Relaxed structures from a DFT study of the 30° Shockley partial in AlSb (F-43m)

They can include metastable forms and reference structures, such as a clean host or a free molecule. Learned potentials proposed many of the starting structures, and made any amorphous part.

A clean dipole's atoms and cell (144 Al and 144 Sb atoms), relaxed in r2SCAN:
288
Lattice="23.4564 -21.4284 1.2283 22.0457 21.4284 -1.1258 0 0 8.7394" pbc="T T T"
Al 14.517 11.118 -0.396
Al 29.663 11.167 -0.379
Sb 14.544 13.802 -0.377
Al 19.617 7.552 -0.268
Al 27.198 7.571 -0.294
Sb 19.594 10.228 -0.297
Sb 27.16 10.247 -0.308
Al 22.12 11.127 -0.275
Sb 29.654 13.83 -0.345
Al 17.083 14.687 -0.284
Al 24.65 14.709 -0.263
Sb 24.683 6.68 -0.247
Sb 22.13 13.804 -0.249
Sb 24.695 17.385 -0.192
Al 19.68 18.273 -0.169
Sb 19.939 -0.464 0.121
Al 15.029 0.442 0.08
Al 22.439 0.442 0.059
Al 20.123 -3.134 0.264
Al 27.719 -3.099 0.27
Al 17.679 -6.719 0.421
Sb 17.622 -4.044 0.355
Sb 32.92 -3.9 0.432
Al 32.91 -6.604 0.548
Al 12.639 -3.286 0.469
Sb 15.179 -7.638 0.572
Al 10.129 -6.753 0.689
Sb 10.126 -4.089 0.747
Al 10.364 0.462 0.821
Al 5.165 -3.127 0.895
Al 35.483 -3.072 0.937
Sb 40.599 -4.065 1.021
Sb 5.289 -0.443 1.046
Al 2.794 0.471 1.095
Sb 43.318 -0.473 1.195
Al 40.821 0.434 1.25
Sb 10.679 3.094 1.349
Al 5.526 4.057 1.281
Sb 35.636 -0.412 1.38
Sb 40.948 3.117 1.435
Al 8.134 7.618 1.44
Al 35.971 4.07 1.595
Sb 35.996 6.732 1.631
Al 13.258 3.906 1.743
Sb 13.242 6.609 1.71
Sb 33.465 3.253 1.778
Al 15.783 7.521 1.838
Al 30.961 7.632 1.76
Sb 15.782 10.209 1.806
Sb 30.933 10.294 1.782
Sb 20.891 6.666 1.93
Sb 28.469 6.692 1.884
Al 23.415 7.564 1.935
Sb 23.385 10.24 1.909
Al 18.317 11.109 1.881
Al 25.904 11.141 1.882
Sb 18.339 13.79 1.907
Sb 25.908 13.818 1.91
Al 20.868 14.692 1.94
Al 28.422 14.727 1.859
Sb 18.439 3.095 1.981
Sb 26.044 3.119 2.025
Al 20.969 3.992 2.016
Al 28.55 4.015 1.964
Sb 20.921 17.37 2.012
Al 23.445 18.288 2.005
Sb 31.169 -0.446 2.111
Sb 23.751 -0.455 2.227
Al 26.251 0.451 2.173
Al 18.615 0.436 2.271
Sb 21.403 -4.027 2.449
Al 23.914 -3.123 2.421
Sb 16.088 -0.48 2.393
Sb 26.445 -18.277 2.48
Al 21.415 -17.399 2.509
Al 21.469 -6.699 2.537
Sb 29.013 -3.989 2.497
Al 16.34 -3.148 2.526
Al 31.542 -3.065 2.544
Sb 21.477 -14.723 2.573
Sb 29.051 -14.694 2.583
Al 23.997 -13.816 2.553
Sb 24.02 -11.14 2.572
Al 18.98 -10.274 2.612
Al 26.545 -10.238 2.586
Sb 18.958 -7.601 2.592
Sb 26.534 -7.563 2.55
Al 29.063 -6.663 2.602
Al 33.487 0.719 2.608
Al 16.47 -13.85 2.661
Sb 16.476 -11.188 2.693
Sb 31.624 -11.125 2.679
Al 13.883 -6.702 2.736
Sb 13.833 -4.005 2.741
Al 11.413 -10.282 2.821
Al 34.164 -10.246 2.824
Sb 34.184 -7.549 2.768
Sb 11.386 -7.615 2.861
Al 36.735 -6.707 3.023
Al 8.948 -3.152 2.978
Sb 6.42 -4.025 3.052
Sb 36.784 -4.028 3.102
Sb 9.181 -0.466 3.065
Al 39.347 -3.157 3.213
Al 6.649 0.468 3.185
Sb 1.527 -0.455 3.255
Sb 39.588 -0.486 3.426
Al 44.53 0.45 3.41
Al 37.088 0.388 3.52
Sb 6.815 3.144 3.451
Al 9.372 4.015 3.528
Al 39.698 4.006 3.64
Sb 9.413 6.698 3.626
Sb 37.197 3.092 3.73
Al 34.737 7.62 3.83
Sb 11.977 10.247 3.809
Al 11.961 7.549 3.855
Sb 14.581 3.034 4.021
Al 32.26 4.185 3.969
Sb 17.072 6.637 4.047
Sb 32.201 6.825 3.953
Al 14.516 11.127 3.974
Al 29.67 11.145 3.989
Sb 14.538 13.812 3.997
Sb 29.652 13.811 4.029
Sb 29.818 3.117 4.14
Al 17.129 3.957 4.135
Sb 24.689 6.678 4.12
Al 19.607 7.541 4.102
Al 27.203 7.575 4.071
Sb 19.59 10.219 4.071
Sb 27.16 10.247 4.06
Al 22.117 11.123 4.093
Sb 22.131 13.801 4.117
Al 17.078 14.691 4.092
Al 24.651 14.708 4.103
Sb 22.258 3.108 4.215
Al 24.769 4.005 4.198
Sb 24.7 17.386 4.169
Al 19.672 18.275 4.209
Al 29.948 0.422 4.319
Sb 19.974 -0.468 4.419
Sb 27.448 -0.445 4.409
Al 22.47 0.442 4.384
Sb 25.187 -4.012 4.63
Al 20.125 -3.136 4.617
Al 27.707 -3.103 4.649
Al 14.872 0.42 4.634
Sb 22.66 -18.295 4.686
Al 25.185 -17.378 4.671
Sb 25.258 -14.701 4.735
Sb 22.731 -7.583 4.731
Al 25.252 -6.684 4.725
Sb 17.625 -4.047 4.695
Sb 17.709 -14.744 4.834
Al 20.22 -13.838 4.77
Al 27.787 -13.794 4.763
Sb 20.234 -11.161 4.794
Sb 27.824 -11.113 4.779
Al 22.752 -10.258 4.759
Al 30.36 -10.212 4.849
Sb 30.375 -7.524 4.808
Al 17.686 -6.721 4.774
Sb 32.937 -3.899 4.796
Al 15.204 -10.3 4.872
Sb 15.185 -7.638 4.865
Al 32.916 -6.604 4.915
Sb 12.68 -11.147 4.989
Al 12.615 -3.284 5.043
Al 10.124 -6.766 5.073
Sb 10.105 -4.105 5.155
Al 33.544 0.722 5.223
Al 5.169 -3.119 5.251
Al 35.519 -3.104 5.286
Sb 5.325 -0.434 5.341
Sb 40.589 -4.059 5.405
Al 2.82 0.471 5.417
Al 10.212 0.487 5.376
Sb 12.58 -0.664 5.648
Sb 43.284 -0.47 5.593
Al 5.535 4.053 5.637
Sb 35.853 -0.475 5.729
Al 40.774 0.428 5.66
Sb 10.643 3.122 5.74
Sb 40.94 3.111 5.81
Al 8.14 7.608 5.803
Al 35.999 4.08 5.929
Sb 36.005 6.742 5.989
Sb 33.507 3.245 6.101
Al 13.236 3.922 6.124
Sb 13.233 6.62 6.082
Al 15.779 7.523 6.207
Al 30.952 7.631 6.166
Sb 15.783 10.21 6.172
Sb 30.925 10.29 6.171
Al 18.319 11.107 6.249
Al 28.408 14.717 6.225
Sb 18.461 3.095 6.348
Al 28.536 4.016 6.303
Sb 20.898 6.672 6.298
Sb 28.459 6.691 6.255
Al 23.421 7.566 6.301
Sb 23.384 10.24 6.278
Al 25.903 11.137 6.252
Sb 18.345 13.788 6.273
Sb 25.897 13.812 6.28
Al 20.874 14.693 6.307
Sb 26.031 3.117 6.395
Al 20.981 4.001 6.383
Sb 20.935 17.371 6.378
Al 23.462 18.291 6.371
Sb 31.391 -0.382 6.464
Sb 23.686 -0.456 6.616
Al 18.784 0.443 6.611
Al 26.186 0.447 6.574
Sb 16.329 -0.498 6.706
Sb 26.453 -18.277 6.842
Sb 21.384 -4.021 6.822
Al 23.897 -3.122 6.792
Al 21.409 -17.402 6.884
Sb 21.477 -14.725 6.945
Sb 29.055 -14.698 6.944
Al 23.997 -13.816 6.925
Sb 24.025 -11.138 6.943
Sb 26.547 -7.554 6.92
Al 21.456 -6.694 6.909
Sb 29.041 -3.965 6.862
Al 16.384 -3.179 6.892
Al 31.575 -3.029 6.902
Al 16.469 -13.819 7.027
Sb 31.626 -11.134 7.047
Al 18.973 -10.264 6.983
Al 26.55 -10.232 6.958
Sb 18.942 -7.591 6.966
Al 29.078 -6.645 6.97
Sb 16.459 -11.148 7.063
Sb 34.179 -7.552 7.141
Al 13.943 -6.874 7.099
Sb 13.953 -4.242 7.098
Al 11.407 -10.299 7.196
Al 34.163 -10.25 7.194
Sb 11.396 -7.639 7.232
Al 36.727 -6.705 7.403
Sb 6.379 -4.04 7.422
Al 8.883 -3.144 7.352
Sb 36.764 -4.023 7.497
Sb 8.905 -0.45 7.491
Al 39.324 -3.146 7.593
Sb 1.588 -0.451 7.61
Al 6.456 0.499 7.59
Sb 39.49 -0.468 7.837
Al 44.581 0.446 7.765
Sb 6.787 3.16 7.831
Al 9.355 4.024 7.916
Al 36.982 0.467 7.969
Al 39.696 4.014 8.011
Sb 9.402 6.703 8.008
Sb 37.178 3.145 8.111
Al 11.955 7.547 8.231
Al 34.742 7.599 8.199
Sb 11.976 10.244 8.181
Al 32.259 4.059 8.318
Sb 32.227 6.73 8.315
Sb 14.622 3.063 8.368
Sb 17.085 6.658 8.412
Sb 29.782 3.142 8.498
Al 17.152 3.984 8.495
Sb 12.644 -0.674 8.573
Al 30.033 0.482 8.603
Sb 22.255 3.108 8.59
Al 24.77 4.008 8.573
Sb 27.525 -0.437 8.736
Al 25.194 -17.381 9.037
Sb 25.195 -4.005 8.991
Sb 22.671 -18.297 9.052
Sb 25.263 -14.703 9.104
Al 20.219 -13.835 9.138
Al 27.793 -13.801 9.13
Sb 27.826 -11.119 9.148
Al 22.753 -10.255 9.126
Sb 22.736 -7.58 9.093
Al 25.257 -6.678 9.09
Sb 17.706 -14.738 9.194
Sb 20.236 -11.158 9.158
Al 30.359 -10.215 9.215
Sb 30.371 -7.526 9.178
Al 15.2 -10.303 9.28
Sb 12.677 -11.164 9.363

A clean dipole's atoms and cell (142 Al and 142 Sb atoms), relaxed in r2SCAN:
284
Lattice="23.0115 -21.2289 1.198 22.1846 21.2289 -1.2797 0 0 8.7394" pbc="T T T"
Al 29.687 10.888 -0.571
Sb 27.146 10.088 -0.461
Al 14.516 11.156 -0.496
Sb 29.692 13.575 -0.528
Sb 14.537 13.871 -0.499
Sb 17.004 6.609 -0.406
Sb 24.628 6.58 -0.354
Al 27.163 7.425 -0.425
Al 19.551 7.479 -0.36
Sb 19.564 10.153 -0.41
Al 22.105 11.008 -0.405
Sb 22.146 13.677 -0.397
Al 24.683 14.53 -0.426
Al 17.106 14.642 -0.415
Sb 24.77 17.195 -0.369
Al 19.748 18.145 -0.328
Sb 22.136 3.078 -0.218
Al 24.683 3.918 -0.243
Sb 27.277 -0.476 0.037
Sb 19.636 -0.435 0.001
Al 22.185 0.423 -0.013
Al 14.447 0.304 0.066
Al 29.857 0.255 0.059
Sb 24.88 -3.981 0.2
Al 19.826 -3.088 0.198
Al 27.405 -3.118 0.233
Sb 17.32 -3.952 0.29
Al 17.381 -6.605 0.369
Sb 32.481 -3.811 0.387
Sb 14.838 -7.36 0.524
Al 32.545 -6.498 0.479
Al 12.359 -2.55 0.61
Al 9.986 -6.666 0.664
Sb 10.052 -4.001 0.727
Sb 40.188 -3.919 0.844
Al 34.924 -2.755 0.755
Al 10.861 -0.04 0.83
Al 5.125 -3.176 0.859
Sb 5.477 -0.516 0.957
Sb 43.018 -0.418 0.992
Al 2.956 0.409 1.031
Al 40.514 0.522 1.05
Sb 35.235 0.069 1.154
Sb 40.812 3.177 1.212
Al 5.679 3.941 1.233
Sb 10.799 2.742 1.309
Al 35.888 4.083 1.32
Sb 33.645 2.624 1.411
Sb 35.863 6.72 1.412
Al 8.277 7.418 1.401
Sb 13.246 6.58 1.646
Al 30.968 7.247 1.561
Sb 30.927 9.955 1.595
Al 13.195 3.892 1.715
Sb 15.771 10.224 1.704
Al 25.893 10.971 1.732
Sb 25.917 13.632 1.748
Al 28.448 14.463 1.674
Sb 28.412 6.532 1.754
Sb 20.826 6.614 1.837
Al 15.752 7.528 1.757
Al 23.367 7.461 1.826
Sb 23.36 10.123 1.78
Al 18.316 11.06 1.767
Sb 18.357 13.733 1.772
Al 20.902 14.576 1.792
Sb 20.993 17.242 1.848
Al 23.545 18.101 1.829
Sb 18.317 3.097 1.918
Al 28.49 3.873 1.866
Al 20.866 3.954 1.949
Sb 25.947 3.037 1.953
Sb 23.462 -0.448 2.193
Al 26.01 0.378 2.195
Al 18.36 0.452 2.166
Sb 15.798 -0.47 2.256
Sb 31.291 -0.284 2.279
Sb 26.149 -18.151 2.411
Al 21.149 -17.208 2.448
Sb 21.093 -3.956 2.393
Sb 28.708 -3.962 2.445
Al 23.615 -3.102 2.367
Sb 28.737 -14.62 2.512
Sb 21.186 -14.548 2.517
Al 23.712 -13.691 2.493
Sb 23.721 -11.03 2.514
Al 26.248 -10.162 2.524
Sb 18.645 -7.469 2.549
Sb 26.232 -7.502 2.489
Al 21.164 -6.614 2.483
Al 28.76 -6.618 2.538
Al 16.047 -3.11 2.476
Al 31.178 -2.892 2.521
Al 16.174 -13.597 2.61
Sb 31.302 -11.109 2.609
Al 18.681 -10.122 2.565
Sb 16.146 -10.93 2.658
Al 33.79 -10.114 2.739
Sb 33.804 -7.416 2.69
Al 13.584 -6.436 2.728
Al 11.18 -10.215 2.78
Sb 11.184 -7.556 2.832
Sb 13.489 -3.706 2.765
Al 36.284 -6.404 2.873
Sb 36.297 -3.65 2.941
Al 8.815 -3.173 2.933
Sb 6.321 -4.1 3.025
Al 38.932 -2.998 3.032
Sb 9.321 -0.556 3.014
Al 6.786 0.375 3.149
Sb 1.645 -0.464 3.208
Sb 39.197 -0.344 3.226
Al 44.328 0.453 3.185
Al 36.728 0.68 3.346
Sb 6.932 3.033 3.413
Al 39.634 4.119 3.412
Sb 37.143 3.287 3.491
Al 9.531 3.73 3.497
Sb 9.522 6.456 3.595
Al 34.593 7.505 3.614
Al 32.274 3.502 3.655
Sb 32.227 6.277 3.717
Sb 12.022 10.186 3.748
Al 11.988 7.489 3.799
Al 29.687 10.888 3.799
Sb 29.692 13.575 3.842
Al 27.163 7.425 3.945
Sb 27.145 10.088 3.909
Al 14.516 11.156 3.874
Sb 14.537 13.871 3.871
Al 24.683 14.53 3.943
Sb 29.706 2.927 4.049
Sb 14.462 2.969 3.966
Sb 17.004 6.609 3.964
Sb 24.628 6.58 4.015
Al 19.551 7.479 4.009
Sb 19.564 10.153 3.959
Al 22.105 11.008 3.965
Sb 22.146 13.677 3.973
Al 17.106 14.642 3.955
Sb 24.77 17.195 4.001
Al 19.748 18.145 4.042
Al 17.011 3.921 4.073
Al 24.683 3.918 4.127
Sb 22.136 3.078 4.152
Sb 27.277 -0.476 4.407
Sb 19.636 -0.435 4.371
Al 14.451 0.306 4.436
Al 29.857 0.254 4.429
Al 22.185 0.423 4.356
Sb 22.373 -18.112 4.622
Al 24.905 -17.25 4.604
Sb 24.88 -3.981 4.57
Al 19.826 -3.088 4.568
Al 27.405 -3.118 4.602
Sb 24.96 -14.585 4.673
Al 27.49 -13.715 4.695
Al 19.955 -13.642 4.713
Sb 19.942 -10.991 4.742
Sb 27.513 -11.046 4.714
Al 22.465 -10.143 4.7
Sb 22.43 -7.488 4.671
Sb 30.047 -7.496 4.742
Al 17.381 -6.605 4.739
Al 24.955 -6.633 4.663
Sb 17.32 -3.952 4.659
Sb 17.432 -14.461 4.778
Al 30.049 -10.18 4.78
Al 32.545 -6.498 4.849
Sb 32.481 -3.811 4.756
Sb 12.419 -11.064 4.949
Al 14.881 -10.053 4.859
Sb 14.838 -7.36 4.893
Al 9.986 -6.666 5.034
Al 12.358 -2.549 4.98
Sb 10.052 -4.001 5.097
Al 34.924 -2.755 5.124
Sb 40.188 -3.919 5.214
Al 5.125 -3.176 5.229
Al 10.861 -0.041 5.2
Sb 5.478 -0.516 5.327
Sb 43.018 -0.418 5.361
Al 2.956 0.409 5.401
Al 40.515 0.522 5.42
Sb 35.233 0.069 5.523
Sb 40.812 3.178 5.582
Al 5.679 3.941 5.603
Sb 10.799 2.741 5.679
Al 35.889 4.083 5.69
Sb 33.646 2.625 5.782
Sb 35.863 6.72 5.782
Al 8.277 7.419 5.771
Al 30.967 7.247 5.93
Sb 13.246 6.58 6.016
Sb 30.927 9.955 5.964
Al 28.448 14.463 6.044
Al 13.195 3.891 6.085
Sb 28.412 6.532 6.124
Al 15.752 7.528 6.127
Sb 23.36 10.123 6.15
Sb 15.771 10.224 6.074
Al 25.893 10.971 6.102
Al 18.316 11.06 6.137
Sb 25.917 13.632 6.118
Sb 18.357 13.733 6.142
Al 28.49 3.873 6.236
Sb 20.826 6.614 6.207
Al 23.367 7.461 6.196
Al 20.902 14.576 6.162
Sb 20.993 17.242 6.218
Al 23.545 18.101 6.199
Sb 25.946 3.037 6.323
Sb 18.317 3.097 6.287
Al 20.867 3.954 6.318
Al 18.36 0.452 6.536
Sb 15.798 -0.469 6.628
Sb 23.462 -0.448 6.563
Sb 31.291 -0.284 6.649
Al 26.01 0.378 6.564
Al 23.615 -3.102 6.737
Sb 26.149 -18.152 6.781
Al 21.149 -17.208 6.818
Sb 21.093 -3.956 6.762
Sb 28.708 -3.962 6.815
Al 16.047 -3.11 6.845
Sb 28.737 -14.62 6.881
Sb 21.186 -14.548 6.887
Al 23.712 -13.691 6.863
Sb 23.721 -11.03 6.884
Al 26.248 -10.162 6.893
Al 18.681 -10.122 6.935
Sb 18.644 -7.469 6.918
Sb 26.232 -7.502 6.859
Al 21.164 -6.614 6.852
Al 28.76 -6.618 6.908
Al 31.178 -2.893 6.891
Al 16.174 -13.597 6.979
Sb 31.302 -11.109 6.978
Sb 16.146 -10.929 7.028
Al 11.18 -10.215 7.149
Al 33.79 -10.114 7.108
Sb 33.804 -7.416 7.06
Al 13.584 -6.436 7.097
Sb 13.489 -3.706 7.135
Sb 11.184 -7.556 7.202
Al 36.284 -6.404 7.243
Sb 36.297 -3.65 7.311
Al 8.815 -3.173 7.303
Sb 6.321 -4.1 7.395
Al 38.932 -2.998 7.402
Sb 9.321 -0.556 7.384
Al 6.785 0.375 7.519
Sb 1.645 -0.464 7.578
Sb 39.197 -0.343 7.596
Al 44.328 0.453 7.554
Al 36.727 0.679 7.715
Sb 6.932 3.033 7.783
Al 39.633 4.119 7.781
Sb 37.143 3.286 7.861
Al 9.531 3.73 7.867
Al 32.274 3.503 8.024
Sb 9.522 6.456 7.965
Al 34.593 7.505 7.983
Sb 32.227 6.277 8.087
Sb 12.022 10.186 8.118
Al 11.988 7.49 8.169
Sb 14.462 2.968 8.336
Sb 29.706 2.927 8.419
Al 17.011 3.92 8.443
Sb 22.373 -18.112 8.991
Al 24.905 -17.25 8.974
Sb 24.96 -14.585 9.043
Sb 22.43 -7.488 9.041
Al 24.955 -6.633 9.033
Sb 17.431 -14.461 9.148
Al 27.49 -13.715 9.065
Al 19.955 -13.642 9.083
Sb 19.942 -10.991 9.112
Sb 27.513 -11.046 9.084
Al 30.049 -10.18 9.15
Al 22.465 -10.143 9.07
Sb 30.047 -7.496 9.112
Al 14.881 -10.053 9.229
Sb 12.419 -11.064 9.318

The stacking fault alone (6 Al and 6 Sb atoms), relaxed in r2SCAN:
12
Lattice="3.7843 0 2.1849 -1.2614 21.4401 -2.1849 0 0 4.3697" pbc="T T T"
Al 1.892 7.598 1.092
Sb 1.892 10.274 1.092
Al -0.631 14.732 1.092
Sb -0.631 17.407 1.092
Al 1.892 18.305 1.092
Sb 1.892 20.992 1.092
Al 0.63 0.452 3.277
Sb 0.63 3.138 3.277
Al 3.153 4.032 3.277
Sb 3.153 6.707 3.277
Al 0.63 11.165 3.277
Sb 0.63 13.841 3.277

A clean dipole's atoms and cell (144 Al and 144 Sb atoms), relaxed in r2SCAN:
288
Lattice="23.3486 -21.4252 1.0375 22.1587 21.4252 -0.9371 0 0 8.7394" pbc="T T T"
Sb 13.611 10.253 -0.401
Al 16.154 11.133 -0.264
Al 31.293 11.139 -0.331
Sb 18.729 6.686 -0.213
Sb 26.309 6.669 -0.18
Al 21.259 7.565 -0.177
Al 28.824 7.553 -0.239
Sb 21.229 10.239 -0.191
Sb 28.789 10.226 -0.243
Al 23.754 11.123 -0.186
Sb 16.183 13.815 -0.235
Al 18.722 14.699 -0.157
Al 26.273 14.688 -0.18
Al 18.8 4.014 -0.141
Al 26.384 3.996 -0.12
Sb 23.755 13.799 -0.147
Sb 18.791 17.376 -0.064
Sb 26.299 17.364 -0.097
Al 23.999 0.434 0.038
Al 16.572 0.459 0.045
Al 21.329 18.283 -0.037
Sb 14.117 -0.487 0.134
Al 14.14 -3.169 0.298
Al 29.268 -3.117 0.251
Sb 31.91 -7.558 0.419
Sb 34.463 -3.907 0.414
Al 11.683 -6.868 0.498
Al 34.443 -6.611 0.521
Sb 11.71 -4.238 0.507
Sb 9.134 -7.631 0.641
Al 6.642 -3.15 0.771
Al 37.024 -3.064 0.908
Sb 6.696 -0.457 0.932
Al 4.248 0.487 1.044
Sb 44.899 -0.461 1.164
Al 42.4 0.448 1.23
Sb 4.608 3.144 1.32
Sb 37.193 -0.404 1.365
Al 7.175 4.014 1.394
Sb 7.237 6.694 1.495
Al 37.578 4.08 1.615
Sb 37.619 6.742 1.654
Al 9.788 7.551 1.701
Sb 12.439 3.076 1.825
Sb 35.071 3.259 1.808
Al 32.585 7.618 1.803
Sb 32.567 10.279 1.83
Al 12.343 11.175 1.76
Sb 14.91 6.685 1.867
Sb 30.093 6.678 1.937
Sb 17.429 10.248 1.934
Sb 10.436 -0.669 1.995
Al 14.967 4.008 1.951
Al 30.158 4.002 2.003
Sb 22.525 6.672 2.016
Al 17.447 7.571 1.958
Al 25.047 7.556 2.006
Sb 25.012 10.23 1.995
Al 19.963 11.131 1.991
Al 27.53 11.113 1.951
Sb 19.978 13.808 2.031
Sb 27.521 13.785 1.986
Al 22.506 14.699 2.049
Sb 32.74 -0.452 2.118
Sb 20.075 3.116 2.067
Sb 27.652 3.107 2.068
Al 22.598 3.999 2.08
Sb 22.56 17.375 2.141
Al 25.083 18.282 2.116
Sb 25.3 -0.458 2.218
Al 20.236 0.447 2.242
Al 27.812 0.435 2.179
Sb 17.729 -0.449 2.29
Al 12.82 0.449 2.251
Sb 20.399 -18.297 2.393
Al 22.918 -17.389 2.356
Sb 22.989 -14.714 2.439
Al 25.517 -13.822 2.45
Al 22.988 -6.687 2.447
Sb 22.927 -4.014 2.373
Al 17.876 -3.122 2.402
Al 25.449 -3.128 2.379
Al 17.97 -13.804 2.504
Sb 17.975 -11.134 2.531
Sb 25.544 -11.145 2.481
Al 28.076 -10.259 2.528
Al 20.491 -10.247 2.482
Sb 20.468 -7.574 2.464
Sb 28.07 -7.581 2.498
Al 15.418 -6.706 2.549
Sb 15.375 -4.031 2.498
Sb 30.563 -4.009 2.478
Al 33.09 -3.075 2.53
Al 30.603 -6.686 2.579
Al 10.398 -3.283 2.618
Al 35.055 0.72 2.617
Sb 33.164 -11.177 2.687
Al 12.933 -10.289 2.673
Sb 12.919 -7.626 2.709
Sb 35.715 -7.553 2.738
Al 7.872 -6.756 2.84
Sb 7.884 -4.092 2.904
Al 38.264 -6.699 2.977
Al 8.162 0.459 3.001
Sb 38.324 -4.02 3.068
Al 40.886 -3.142 3.167
Sb 3.08 -0.46 3.237
Al 0.587 0.459 3.3
Sb 41.151 -0.473 3.396
Al 38.654 0.401 3.501
Sb 8.5 3.085 3.562
Sb 38.802 3.102 3.749
Al 11.077 3.914 3.943
Sb 11.073 6.618 3.916
Al 36.365 7.61 3.86
Al 33.867 4.179 4.004
Sb 33.827 6.818 3.995
Al 13.608 7.556 4.028
Sb 13.611 10.251 3.971
Al 31.308 11.138 4.035
Al 28.832 7.566 4.127
Sb 28.796 10.239 4.125
Al 16.151 11.139 4.108
Sb 16.173 13.822 4.14
Sb 16.254 3.115 4.177
Sb 31.425 3.107 4.175
Al 18.79 4.003 4.233
Al 26.385 3.997 4.247
Sb 18.723 6.677 4.158
Sb 26.318 6.672 4.187
Al 21.254 7.561 4.194
Sb 21.23 10.237 4.178
Al 23.756 11.126 4.183
Sb 23.766 13.803 4.221
Al 18.714 14.701 4.218
Al 26.288 14.696 4.188
Al 31.519 0.411 4.328
Sb 23.873 3.109 4.273
Sb 18.772 17.377 4.318
Sb 26.341 17.377 4.27
Al 21.308 18.282 4.339
Sb 21.535 -0.453 4.415
Sb 29.018 -0.46 4.41
Al 24.039 0.439 4.394
Al 16.406 0.451 4.443
Sb 24.163 -18.288 4.536
Al 21.658 -3.124 4.55
Al 19.143 -17.399 4.595
Al 26.699 -17.384 4.55
Sb 26.778 -14.708 4.639
Al 21.729 -13.822 4.632
Sb 24.256 -7.579 4.641
Sb 19.148 -4.018 4.583
Sb 26.728 -4.022 4.587
Al 29.254 -3.122 4.628
Sb 13.877 -0.468 4.561
Sb 19.211 -14.719 4.672
Al 29.318 -13.822 4.707
Sb 21.747 -11.144 4.664
Sb 29.357 -11.139 4.727
Al 16.718 -10.254 4.728
Al 24.272 -10.255 4.662
Sb 16.695 -7.585 4.717
Al 19.207 -6.69 4.651
Al 26.785 -6.696 4.669
Al 14.097 -3.139 4.672
Sb 14.212 -11.159 4.826
Al 31.898 -10.25 4.847
Sb 31.915 -7.555 4.788
Sb 34.482 -3.905 4.778
Al 11.624 -6.696 4.876
Al 34.45 -6.61 4.888
Sb 11.589 -3.998 4.891
Sb 9.128 -7.619 5.01
Al 6.708 -3.155 5.136
Sb 6.975 -0.472 5.242
Al 35.114 0.719 5.232
Al 37.066 -3.097 5.256
Al 4.445 0.456 5.375
Sb 44.82 -0.461 5.559
Al 42.321 0.45 5.637
Sb 37.43 -0.471 5.713
Sb 4.638 3.128 5.679
Al 7.194 4.005 5.743
Sb 7.247 6.688 5.852
Al 37.605 4.082 5.954
Sb 37.628 6.744 6.023
Sb 35.115 3.235 6.132
Al 9.794 7.551 6.063
Al 12.343 11.177 6.129
Sb 12.398 3.05 6.218
Sb 14.897 6.666 6.241
Al 32.579 7.628 6.206
Sb 32.564 10.287 6.214
Al 14.944 3.983 6.33
Al 30.147 4.007 6.34
Sb 30.087 6.683 6.306
Al 17.438 7.56 6.328
Sb 17.426 10.239 6.301
Al 27.53 11.109 6.322
Sb 20.081 3.116 6.434
Sb 27.643 3.108 6.438
Al 22.602 4 6.448
Sb 22.528 6.672 6.383
Al 25.049 7.555 6.372
Sb 25.011 10.228 6.364
Al 19.961 11.125 6.36
Sb 19.981 13.802 6.396
Sb 27.515 13.779 6.362
Al 22.509 14.697 6.413
Sb 32.96 -0.391 6.471
Sb 22.568 17.374 6.499
Al 25.091 18.287 6.471
Sb 17.759 -0.454 6.592
Sb 25.269 -0.462 6.609
Al 20.259 0.447 6.574
Al 27.769 0.435 6.581
Al 22.905 -17.388 6.73
Sb 20.382 -18.295 6.768
Sb 22.984 -14.712 6.811
Al 25.511 -13.814 6.822
Sb 20.466 -7.574 6.84
Al 22.986 -6.689 6.821
Sb 15.377 -4.037 6.838
Sb 22.922 -4.016 6.75
Sb 30.588 -3.987 6.842
Al 17.878 -3.126 6.756
Al 25.443 -3.131 6.753
Al 12.664 0.43 6.804
Al 17.976 -13.802 6.871
Sb 17.976 -11.132 6.906
Sb 25.545 -11.137 6.85
Al 20.492 -10.247 6.855
Al 28.079 -10.25 6.9
Sb 28.08 -7.57 6.868
Al 15.424 -6.711 6.903
Al 30.616 -6.67 6.947
Al 33.121 -3.041 6.887
Al 12.933 -10.292 7.009
Sb 12.922 -7.631 7.004
Sb 33.166 -11.178 7.055
Sb 35.71 -7.551 7.111
Al 7.866 -6.768 7.219
Al 10.372 -3.279 7.194
Sb 7.862 -4.106 7.311
Al 38.258 -6.694 7.359
Sb 38.305 -4.013 7.466
Sb 3.125 -0.453 7.529
Al 40.865 -3.132 7.55
Al 0.626 0.46 7.616
Al 8.001 0.488 7.557
Sb 10.368 -0.661 7.81
Sb 41.056 -0.456 7.819
Al 38.551 0.475 7.961
Sb 8.461 3.116 7.953
Sb 38.785 3.149 8.134
Al 36.362 7.616 8.226
Al 11.054 3.929 8.324
Al 33.866 4.056 8.346
Sb 11.064 6.628 8.289
Sb 33.852 6.728 8.352
Al 13.604 7.559 8.398
Sb 16.275 3.115 8.543
Sb 31.39 3.134 8.532
Al 31.606 0.472 8.614
Sb 23.869 3.106 8.646
Sb 29.097 -0.45 8.744
Sb 21.487 -0.452 8.797
Sb 24.173 -18.289 8.895
Al 26.709 -17.387 8.906
Al 21.644 -3.123 8.921
Al 19.143 -17.393 8.974
Sb 19.21 -14.714 9.045
Sb 26.782 -14.71 8.999
Al 21.729 -13.82 9.005
Sb 21.752 -11.143 9.035
Al 24.275 -10.252 9.033
Sb 24.263 -7.576 9.01
Al 19.193 -6.687 9.023
Al 26.791 -6.689 9.037
Sb 19.13 -4.013 8.955
Sb 26.739 -4.014 8.954
Al 29.324 -13.833 9.07
Sb 29.358 -11.148 9.094
Al 16.705 -10.254 9.099
Sb 16.678 -7.581 9.091
Sb 14.189 -11.138 9.195
Al 31.897 -10.254 9.215
